Relaxed structures: Fe7InN2

In Fe7InN2, one N atom in 8 was replaced by C, O or P. All runs used one cell of 40 atoms, in which the atoms and the lattice relaxed.

C substituting for N in Fe7InN2 (Fm-3m), 1 in 8, spin-polarized, relaxed in r2SCAN:
{"group": "P-43m", "cell": {"a": 7.701}, "sites": [["C", "1a", 0, 0, 0], ["Fe", "4e", 0.2485, 0.2485, 0.7515], ["Fe", "6f", 0, 0, 0.2503], ["Fe", "6g", 0.2501, 0.5, 0.5], ["Fe", "12h", 0, 0.2501, 0.5], ["In", "4e", 0.2494, 0.2494, 0.2494], ["N", "1b", 0.5, 0.5, 0.5], ["N", "3c", 0, 0.5, 0.5], ["N", "3d", 0, 0, 0.5]]}

C substituting for N in Fe7InN2 (Fm-3m), 1 in 8, spin-polarized, relaxed in PBEsol:
{"group": "P-43m", "cell": {"a": 7.495}, "sites": [["C", "1a", 0, 0, 0], ["Fe", "4e", 0.249, 0.249, 0.751], ["Fe", "6f", 0, 0, 0.2515], ["Fe", "6g", 0.25, 0.5, 0.5], ["Fe", "12h", 0, 0.2501, 0.5], ["In", "4e", 0.2493, 0.2493, 0.2493], ["N", "1b", 0.5, 0.5, 0.5], ["N", "3c", 0, 0.5, 0.5], ["N", "3d", 0, 0, 0.5]]}

O substituting for N in Fe7InN2 (Fm-3m), 1 in 8, spin-polarized, relaxed in r2SCAN:
{"group": "R3m", "cell": {"a": 10.88, "c": 13.329}, "sites": [["Fe", "3a", 0, 0, 0.5016], ["Fe", "9b", 0.0013, 0.5007, 0.5004], ["Fe", "9b", 0.0832, 0.1664, 0.6674], ["Fe", "9b", 0.0849, 0.1698, 0.1659], ["Fe", "9b", 0.1665, 0.0833, 0.8341], ["Fe", "9b", 0.1698, 0.0849, 0.3357], ["Fe", "18c", 0.0003, 0.2501, 0.501], ["Fe", "18c", 0.0834, 0.4165, 0.6672], ["In", "3a", 0, 0, 0.0001], ["In", "9b", 0.1671, 0.3342, 0.3344], ["N", "3a", 0, 0, 0.7508], ["N", "9b", 0, 0.5, 0.2508], ["N", "9b", 0, 0.5, 0.7508], ["O", "3a", 0, 0, 0.2507]]}

O substituting for N in Fe7InN2 (Fm-3m), 1 in 8, spin-polarized, relaxed in PBEsol:
{"group": "R3m", "cell": {"a": 10.694, "c": 13.086}, "sites": [["Fe", "3a", 0, 0, 0.5019], ["Fe", "9b", 0.0013, 0.5007, 0.5004], ["Fe", "9b", 0.0832, 0.1665, 0.6675], ["Fe", "9b", 0.0847, 0.1694, 0.166], ["Fe", "9b", 0.1665, 0.0832, 0.8341], ["Fe", "9b", 0.1694, 0.0847, 0.3354], ["Fe", "18c", 0.0003, 0.2502, 0.501], ["Fe", "18c", 0.0835, 0.4165, 0.6673], ["In", "3a", 0, 0, 0.0001], ["In", "9b", 0.1671, 0.3342, 0.3343], ["N", "3a", 0, 0, 0.7508], ["N", "9b", 0, 0.5, 0.2508], ["N", "9b", 0.1667, 0.3334, 0.0841], ["O", "3a", 0, 0, 0.2507]]}

P substituting for N in Fe7InN2 (Fm-3m), 1 in 8, spin-polarized, relaxed in r2SCAN:
{"group": "R3m", "cell": {"a": 11.076, "c": 13.271}, "sites": [["Fe", "3a", 0, 0, 0.0142], ["Fe", "9b", 0.083, 0.1659, 0.6692], ["Fe", "9b", 0.109, 0.5545, 0.8501], ["Fe", "9b", 0.1552, 0.0776, 0.327], ["Fe", "9b", 0.1623, 0.0811, 0.8398], ["Fe", "9b", 0.1769, 0.3538, 0.34], ["Fe", "18c", 0.005, 0.259, 0], ["Fe", "18c", 0.0108, 0.2504, 0.4963], ["In", "3a", 0, 0, 0.5012], ["In", "9b", 0.1695, 0.339, 0.8312], ["N", "3a", 0, 0, 0.7544], ["N", "9b", 0.1687, 0.3374, 0.5878], ["N", "9b", 0.1769, 0.3538, 0.0773], ["P", "3a", 0, 0, 0.1956]]}

P substituting for N in Fe7InN2 (Fm-3m), 1 in 8, spin-polarized, relaxed in PBEsol:
{"group": "R3m", "cell": {"a": 10.864, "c": 12.94}, "sites": [["Fe", "3a", 0, 0, 0.0208], ["Fe", "9b", 0.0833, 0.1665, 0.6693], ["Fe", "9b", 0.1095, 0.2189, 0.1802], ["Fe", "9b", 0.1589, 0.0794, 0.3302], ["Fe", "9b", 0.1597, 0.0799, 0.8434], ["Fe", "9b", 0.1753, 0.3506, 0.3375], ["Fe", "18c", 0.0043, 0.2548, 0.999], ["Fe", "18c", 0.0108, 0.2519, 0.4954], ["In", "3a", 0, 0, 0.5013], ["In", "9b", 0.1691, 0.3382, 0.8316], ["N", "3a", 0, 0, 0.7541], ["N", "9b", 0.1678, 0.3355, 0.5861], ["N", "9b", 0.1748, 0.3495, 0.0779], ["P", "3a", 0, 0, 0.1996]]}
